Relaxed structures from a DFT study of Al(N(CH3)2)3F adsorbed on Al-terminated γ-TiAl(110)

They can include metastable forms and reference structures, such as a clean host or a free molecule. Learned potentials proposed many of the starting structures, and made any amorphous part.

A slab (Al65C6FH18N3Ti48), relaxed in rev-vdW-DF2 with the first 64 atoms held:
141
Lattice="13.8647 0 0 -4.3372 13.1689 0 0 0 27.5" pbc="T T F"
Al 5.795 0.823 6
Al 12.727 0.823 6
Al 3.519 2.469 6
Al 10.452 2.469 6
Al 1.244 4.115 6
Al 8.177 4.115 6
Al -1.031 5.761 6
Al 5.901 5.761 6
Al 3.626 7.407 6
Al 10.559 7.407 6
Al 1.351 9.054 6
Al 8.283 9.054 6
Al -0.924 10.7 6
Al 6.008 10.7 6
Al -3.2 12.346 6
Al 3.733 12.346 6
Ti 3.466 0 7.404
Ti 10.399 0 7.404
Ti 1.191 1.646 7.404
Ti 8.123 1.646 7.404
Ti -1.084 3.292 7.404
Ti 5.848 3.292 7.404
Ti 3.573 4.938 7.404
Ti 10.505 4.938 7.404
Ti 1.298 6.584 7.404
Ti 8.23 6.584 7.404
Ti -0.978 8.23 7.404
Ti 5.955 8.23 7.404
Ti -3.253 9.877 7.404
Ti 3.679 9.877 7.404
Ti 1.404 11.523 7.404
Ti 8.337 11.523 7.404
Al 5.795 0.823 8.808
Al 12.727 0.823 8.808
Al 3.519 2.469 8.808
Al 10.452 2.469 8.808
Al 1.244 4.115 8.808
Al 8.177 4.115 8.808
Al -1.031 5.761 8.808
Al 5.901 5.761 8.808
Al 3.626 7.407 8.808
Al 10.559 7.407 8.808
Al 1.351 9.054 8.808
Al 8.283 9.054 8.808
Al -0.924 10.7 8.808
Al 6.008 10.7 8.808
Al -3.2 12.346 8.808
Al 3.733 12.346 8.808
Ti 3.466 0 10.212
Ti 10.399 0 10.212
Ti 1.191 1.646 10.212
Ti 8.123 1.646 10.212
Ti -1.084 3.292 10.212
Ti 5.848 3.292 10.212
Ti 3.573 4.938 10.212
Ti 10.505 4.938 10.212
Ti 1.298 6.584 10.212
Ti 8.23 6.584 10.212
Ti -0.978 8.23 10.212
Ti 5.955 8.23 10.212
Ti -3.253 9.877 10.212
Ti 3.679 9.877 10.212
Ti 1.404 11.523 10.212
Ti 8.337 11.523 10.212
Al 5.826 0.823 11.641
Al 12.738 0.828 11.619
Al 3.524 2.464 11.629
Al 10.453 2.48 11.623
Al 1.232 4.093 11.635
Al 8.153 4.123 11.623
Al -1.039 5.747 11.597
Al 5.869 5.765 11.645
Al 10.548 7.412 11.611
Al 1.359 9.029 11.643
Al 8.272 9.075 11.627
Al -0.908 10.683 11.625
Al 6.011 10.733 11.649
Al -3.183 12.337 11.597
Al 3.611 7.39 11.657
Al 3.76 12.367 11.659
Ti 1.212 1.629 13.017
Ti 12.765 3.258 13.022
Ti 10.461 4.941 12.976
Ti 8.195 6.625 13.026
Ti -0.975 8.188 13.037
Ti 10.614 9.863 13.018
Ti -0.824 13.147 13.017
Ti 10.472 0.121 13.134
Ti 8.193 1.704 13.109
Ti 5.829 3.291 13.056
Ti 3.493 4.879 13.121
Ti 1.26 6.491 13.102
Ti 5.938 8.272 13.068
Ti 3.687 9.875 13.081
Ti 1.438 11.497 13.057
Ti 8.36 11.583 13.051
Al 8.145 4.167 14.341
Al -1.107 5.721 14.266
Al 10.536 7.407 14.321
Al -0.907 10.667 14.342
Al -3.133 12.309 14.265
Al 5.827 0.812 14.36
Al 3.511 2.421 14.361
Al 5.867 5.778 14.361
Al 3.596 7.377 14.391
Al 1.351 9.014 14.369
Al 8.283 9.093 14.353
Al 6.03 10.759 14.37
Al 3.777 12.38 14.382
Al 12.845 0.822 14.565
Al 10.569 2.67 14.655
Al 1.014 3.909 14.708
H 11.286 5.164 16.405
H 1.312 0.782 16.561
N 13.043 0.763 16.599
N 10.91 3.073 16.652
N 0.518 3.787 16.719
H 6.728 13.126 16.663
H -0.625 5.613 16.778
H 9.637 4.772 16.894
H -3.751 12.369 16.92
H 2.131 2.407 17.049
C 10.694 4.492 17.041
H 8.011 11.975 17.029
C 0.492 0.288 17.096
H 9.83 1.272 17.121
Al 12.787 2.622 17.062
H 1.092 5.8 17.161
C 7.686 13.017 17.184
C 0.222 5.136 17.291
H 8.942 2.773 17.396
C 9.934 2.298 17.483
C 1.702 3.309 17.5
H 2.483 4.087 17.483
H 10.956 4.65 18.103
H 0.596 0.464 18.182
H 11.894 0.028 18.265
H -0.017 5.057 18.365
H 10.233 2.291 18.544
H 1.429 3.102 18.547
F 12.783 2.668 18.759

A slab (Al65C6FH18N3Ti48), relaxed in rev-vdW-DF2 with the first 64 atoms held:
141
Lattice="13.8647 0 0 -4.3372 13.1689 0 0 0 27.5" pbc="T T F"
Al 5.795 0.823 6
Al 12.727 0.823 6
Al 3.519 2.469 6
Al 10.452 2.469 6
Al 1.244 4.115 6
Al 8.177 4.115 6
Al -1.031 5.761 6
Al 5.901 5.761 6
Al 3.626 7.407 6
Al 10.559 7.407 6
Al 1.351 9.054 6
Al 8.283 9.054 6
Al -0.924 10.7 6
Al 6.008 10.7 6
Al -3.2 12.346 6
Al 3.733 12.346 6
Ti 3.466 0 7.404
Ti 10.399 0 7.404
Ti 1.191 1.646 7.404
Ti 8.123 1.646 7.404
Ti -1.084 3.292 7.404
Ti 5.848 3.292 7.404
Ti 3.573 4.938 7.404
Ti 10.505 4.938 7.404
Ti 1.298 6.584 7.404
Ti 8.23 6.584 7.404
Ti -0.978 8.23 7.404
Ti 5.955 8.23 7.404
Ti -3.253 9.877 7.404
Ti 3.679 9.877 7.404
Ti 1.404 11.523 7.404
Ti 8.337 11.523 7.404
Al 5.795 0.823 8.808
Al 12.727 0.823 8.808
Al 3.519 2.469 8.808
Al 10.452 2.469 8.808
Al 1.244 4.115 8.808
Al 8.177 4.115 8.808
Al -1.031 5.761 8.808
Al 5.901 5.761 8.808
Al 3.626 7.407 8.808
Al 10.559 7.407 8.808
Al 1.351 9.054 8.808
Al 8.283 9.054 8.808
Al -0.924 10.7 8.808
Al 6.008 10.7 8.808
Al -3.2 12.346 8.808
Al 3.733 12.346 8.808
Ti 3.466 0 10.212
Ti 10.399 0 10.212
Ti 1.191 1.646 10.212
Ti 8.123 1.646 10.212
Ti -1.084 3.292 10.212
Ti 5.848 3.292 10.212
Ti 3.573 4.938 10.212
Ti 10.505 4.938 10.212
Ti 1.298 6.584 10.212
Ti 8.23 6.584 10.212
Ti -0.978 8.23 10.212
Ti 5.955 8.23 10.212
Ti -3.253 9.877 10.212
Ti 3.679 9.877 10.212
Ti 1.404 11.523 10.212
Ti 8.337 11.523 10.212
Al 5.782 0.809 11.632
Al 12.712 0.832 11.611
Al 3.51 2.453 11.632
Al 10.435 2.477 11.631
Al 1.242 4.11 11.625
Al 8.165 4.114 11.642
Al -1.036 5.777 11.63
Al 5.904 5.75 11.642
Al 3.639 7.394 11.631
Al 10.566 7.433 11.644
Al 1.364 9.043 11.611
Al 8.305 9.069 11.644
Al -0.919 10.699 11.623
Al 6.025 10.7 11.63
Al 3.729 12.342 11.625
Al -3.202 12.351 11.623
Ti 1.167 1.628 13.029
Ti 12.763 3.32 13.027
Ti 1.302 6.566 13.034
Ti 3.711 9.869 13.027
Ti 1.395 11.494 13.028
Ti 6.042 13.167 13.034
Ti 8.087 1.628 13.061
Ti 5.813 3.244 13.082
Ti 3.567 4.898 13.061
Ti 10.493 4.966 13.056
Ti 8.242 6.601 13.07
Ti 5.985 8.228 13.056
Ti -0.951 8.28 13.061
Ti -3.192 9.96 13.105
Ti 8.375 11.564 13.061
Ti -0.909 13.116 13.053
Al 12.68 0.863 14.307
Al 1.403 9.022 14.307
Al 5.746 0.759 14.385
Al 3.474 2.403 14.385
Al 10.43 2.482 14.352
Al 1.226 4.099 14.354
Al 8.16 4.111 14.371
Al 5.902 5.744 14.371
Al -1.033 5.783 14.355
Al 3.645 7.39 14.352
Al 10.583 7.456 14.369
Al 8.322 9.092 14.369
Al 6.029 10.704 14.355
Al 3.723 12.324 14.354
Al -0.853 10.717 14.637
Al -3.205 12.42 14.637
H 1.349 1.502 16.699
N -0.705 10.693 16.67
H 1.218 11.625 16.699
N -3.274 12.552 16.67
H 13.511 0.985 16.84
H -0.74 8.561 16.796
H 1.259 9.846 16.841
H 8.576 11.854 16.796
F 3.774 0.423 16.942
H -2.335 9.33 16.912
H 9.805 10.579 16.913
C 0.685 0.746 17.139
C 0.707 10.759 17.139
C -1.281 9.431 17.207
C 9.572 11.611 17.208
Al -1.514 12.279 17.451
H 0.743 0.799 18.241
H 0.739 10.831 18.241
H -1.201 9.406 18.306
H 9.523 11.68 18.307
N -1.562 12.212 19.259
H 4.013 0.749 19.405
H -2.796 10.51 19.527
C 3.492 0.03 20.051
C -2.248 11.264 20.111
H 2.807 0.601 20.713
H -0.089 12.724 20.711
H -1.545 10.719 20.776
H -2.985 11.763 20.777

A slab (Al65C6FH18N3Ti48), relaxed in rev-vdW-DF2 with the first 64 atoms held:
141
Lattice="13.8647 0 0 -4.3372 13.1689 0 0 0 27.5" pbc="T T F"
Al 5.795 0.823 6
Al 12.727 0.823 6
Al 3.519 2.469 6
Al 10.452 2.469 6
Al 1.244 4.115 6
Al 8.177 4.115 6
Al -1.031 5.761 6
Al 5.901 5.761 6
Al 3.626 7.407 6
Al 10.559 7.407 6
Al 1.351 9.054 6
Al 8.283 9.054 6
Al -0.924 10.7 6
Al 6.008 10.7 6
Al -3.2 12.346 6
Al 3.733 12.346 6
Ti 3.466 0 7.404
Ti 10.399 0 7.404
Ti 1.191 1.646 7.404
Ti 8.123 1.646 7.404
Ti -1.084 3.292 7.404
Ti 5.848 3.292 7.404
Ti 3.573 4.938 7.404
Ti 10.505 4.938 7.404
Ti 1.298 6.584 7.404
Ti 8.23 6.584 7.404
Ti -0.978 8.23 7.404
Ti 5.955 8.23 7.404
Ti -3.253 9.877 7.404
Ti 3.679 9.877 7.404
Ti 1.404 11.523 7.404
Ti 8.337 11.523 7.404
Al 5.795 0.823 8.808
Al 12.727 0.823 8.808
Al 3.519 2.469 8.808
Al 10.452 2.469 8.808
Al 1.244 4.115 8.808
Al 8.177 4.115 8.808
Al -1.031 5.761 8.808
Al 5.901 5.761 8.808
Al 3.626 7.407 8.808
Al 10.559 7.407 8.808
Al 1.351 9.054 8.808
Al 8.283 9.054 8.808
Al -0.924 10.7 8.808
Al 6.008 10.7 8.808
Al -3.2 12.346 8.808
Al 3.733 12.346 8.808
Ti 3.466 0 10.212
Ti 10.399 0 10.212
Ti 1.191 1.646 10.212
Ti 8.123 1.646 10.212
Ti -1.084 3.292 10.212
Ti 5.848 3.292 10.212
Ti 3.573 4.938 10.212
Ti 10.505 4.938 10.212
Ti 1.298 6.584 10.212
Ti 8.23 6.584 10.212
Ti -0.978 8.23 10.212
Ti 5.955 8.23 10.212
Ti -3.253 9.877 10.212
Ti 3.679 9.877 10.212
Ti 1.404 11.523 10.212
Ti 8.337 11.523 10.212
Al 5.789 0.837 11.618
Al 12.736 0.815 11.622
Al 3.494 2.478 11.622
Al 10.443 2.451 11.626
Al 1.211 4.12 11.646
Al 8.165 4.108 11.604
Al 5.89 5.77 11.617
Al 3.618 7.43 11.631
Al 10.566 7.381 11.647
Al 8.3 9.033 11.627
Al 6.026 10.688 11.611
Al -3.171 12.345 11.641
Al 3.744 12.346 11.606
Al -1.049 5.744 11.66
Al 1.357 9.085 11.651
Al -0.899 10.719 11.655
Ti 8.106 1.626 12.975
Ti 5.797 3.302 12.983
Ti 3.534 4.981 13.031
Ti 8.231 6.541 13.048
Ti 5.963 8.226 13.034
Ti 8.381 11.489 13.021
Ti 6.087 13.148 12.991
Ti 3.53 0.058 13.103
Ti 1.171 1.646 13.057
Ti 12.695 3.228 13.122
Ti 10.457 4.836 13.112
Ti 1.281 6.626 13.07
Ti -0.963 8.236 13.08
Ti -3.217 9.85 13.058
Ti 3.708 9.939 13.063
Ti 1.475 11.636 13.119
Al 12.719 0.768 14.345
Al 3.49 2.517 14.342
Al 8.089 4.064 14.299
Al 5.873 5.759 14.336
Al 6.067 10.688 14.322
Al 1.206 4.132 14.362
Al -1.062 5.732 14.387
Al 3.626 7.447 14.359
Al 10.564 7.367 14.37
Al 8.305 9.021 14.352
Al 1.375 9.116 14.38
Al -0.88 10.737 14.38
Al -3.169 12.334 14.36
Al 3.834 12.374 14.449
Al 5.933 1.007 14.613
Al 10.211 2.235 14.669
F 4.081 12.563 16.361
N 6.308 1.263 16.628
H 6.358 3.396 16.631
N 9.777 2.008 16.686
H 10.98 0.247 16.866
H 4.754 2.702 16.94
H 8.892 3.941 16.973
H 1.493 12.372 16.979
H 4.445 0.32 17.077
Al 8.172 0.957 17.148
C 5.834 2.573 17.14
H 10.662 3.912 17.113
H 11.852 1.781 17.154
C 5.515 0.199 17.323
C 10.899 1.247 17.319
C 9.743 3.346 17.343
H 5.985 2.647 18.231
H 5.648 0.262 18.415
H 10.731 1.137 18.403
H 9.661 3.243 18.438
H 4.308 11.749 18.675
N 8.224 0.639 18.93
C 4.128 12.484 19.473
H 7.796 2.607 19.59
C 7.984 1.598 19.987
H 3.266 12.12 20.073
H 5.011 12.47 20.146
H 7.105 1.322 20.609
H 8.848 1.676 20.683

A slab (Al65C6FH18N3Ti48), relaxed in rev-vdW-DF2 with the first 64 atoms held:
141
Lattice="13.8647 0 0 -4.3372 13.1689 0 0 0 27.5" pbc="T T F"
Al 5.795 0.823 6
Al 12.727 0.823 6
Al 3.519 2.469 6
Al 10.452 2.469 6
Al 1.244 4.115 6
Al 8.177 4.115 6
Al -1.031 5.761 6
Al 5.901 5.761 6
Al 3.626 7.407 6
Al 10.559 7.407 6
Al 1.351 9.054 6
Al 8.283 9.054 6
Al -0.924 10.7 6
Al 6.008 10.7 6
Al -3.2 12.346 6
Al 3.733 12.346 6
Ti 3.466 0 7.404
Ti 10.399 0 7.404
Ti 1.191 1.646 7.404
Ti 8.123 1.646 7.404
Ti -1.084 3.292 7.404
Ti 5.848 3.292 7.404
Ti 3.573 4.938 7.404
Ti 10.505 4.938 7.404
Ti 1.298 6.584 7.404
Ti 8.23 6.584 7.404
Ti -0.978 8.23 7.404
Ti 5.955 8.23 7.404
Ti -3.253 9.877 7.404
Ti 3.679 9.877 7.404
Ti 1.404 11.523 7.404
Ti 8.337 11.523 7.404
Al 5.795 0.823 8.808
Al 12.727 0.823 8.808
Al 3.519 2.469 8.808
Al 10.452 2.469 8.808
Al 1.244 4.115 8.808
Al 8.177 4.115 8.808
Al -1.031 5.761 8.808
Al 5.901 5.761 8.808
Al 3.626 7.407 8.808
Al 10.559 7.407 8.808
Al 1.351 9.054 8.808
Al 8.283 9.054 8.808
Al -0.924 10.7 8.808
Al 6.008 10.7 8.808
Al -3.2 12.346 8.808
Al 3.733 12.346 8.808
Ti 3.466 0 10.212
Ti 10.399 0 10.212
Ti 1.191 1.646 10.212
Ti 8.123 1.646 10.212
Ti -1.084 3.292 10.212
Ti 5.848 3.292 10.212
Ti 3.573 4.938 10.212
Ti 10.505 4.938 10.212
Ti 1.298 6.584 10.212
Ti 8.23 6.584 10.212
Ti -0.978 8.23 10.212
Ti 5.955 8.23 10.212
Ti -3.253 9.877 10.212
Ti 3.679 9.877 10.212
Ti 1.404 11.523 10.212
Ti 8.337 11.523 10.212
Al 5.781 0.834 11.606
Al 12.723 0.813 11.596
Al 3.5 2.475 11.628
Al 10.434 2.46 11.628
Al 1.219 4.112 11.642
Al 8.167 4.12 11.629
Al 5.892 5.79 11.641
Al 10.571 7.378 11.645
Al 8.299 9.035 11.626
Al -0.899 10.695 11.63
Al 6.021 10.703 11.619
Al -3.187 12.336 11.614
Al 3.727 12.36 11.616
Al -1.044 5.74 11.657
Al 3.635 7.437 11.657
Al 1.38 9.066 11.651
Ti 10.376 -0.001 12.977
Ti 1.155 1.629 13.039
Ti 8.097 1.658 13.023
Ti 5.811 3.327 13.022
Ti -3.203 9.85 13.03
Ti 8.366 11.488 12.972
Ti -0.881 13.161 13.032
Ti 12.708 3.224 13.098
Ti 10.471 4.845 13.12
Ti 3.537 4.956 13.056
Ti 1.289 6.583 13.078
Ti 8.237 6.574 13.062
Ti -0.934 8.222 13.069
Ti 5.986 8.31 13.104
Ti 3.768 9.992 13.127
Ti 1.456 11.565 13.067
Al 12.713 0.728 14.277
Al 5.752 0.873 14.288
Al 3.486 2.471 14.348
Al -3.201 12.314 14.342
Al 1.207 4.098 14.369
Al 8.13 4.096 14.357
Al -1.052 5.719 14.39
Al 5.879 5.787 14.361
Al 10.584 7.379 14.366
Al 3.638 7.452 14.371
Al 1.401 9.088 14.373
Al 8.336 9.061 14.361
Al -0.887 10.704 14.361
Al 6.129 10.85 14.498
Al 3.715 12.453 14.587
Al 10.326 2.199 14.676
F 6.392 11.737 16.293
N 10.354 1.734 16.695
N 3.732 12.533 16.656
H 7.075 1.251 16.777
H 4.225 10.45 16.82
H 12.421 1.158 16.854
H 2.489 10.82 16.909
H 1.672 13 16.941
H 8.467 2.694 17.012
H 12.125 2.909 16.984
Al 5.529 13.038 17.139
C 7.003 0.24 17.199
C 3.491 11.167 17.213
C 11.728 1.917 17.256
H 9.885 3.726 17.303
C 9.485 2.704 17.423
H 7.06 0.302 18.301
H 3.558 11.18 18.314
H 11.712 1.81 18.354
H 7.601 11.514 18.414
H 9.447 2.478 18.502
N 5.929 12.727 18.873
C 7.092 11.958 19.281
H 8.689 0.684 19.73
H 7.834 12.582 19.825
C 9.587 0.118 20.022
H 6.812 11.129 19.963
H 10.235 0.809 20.606
H 4.92 12.496 20.728
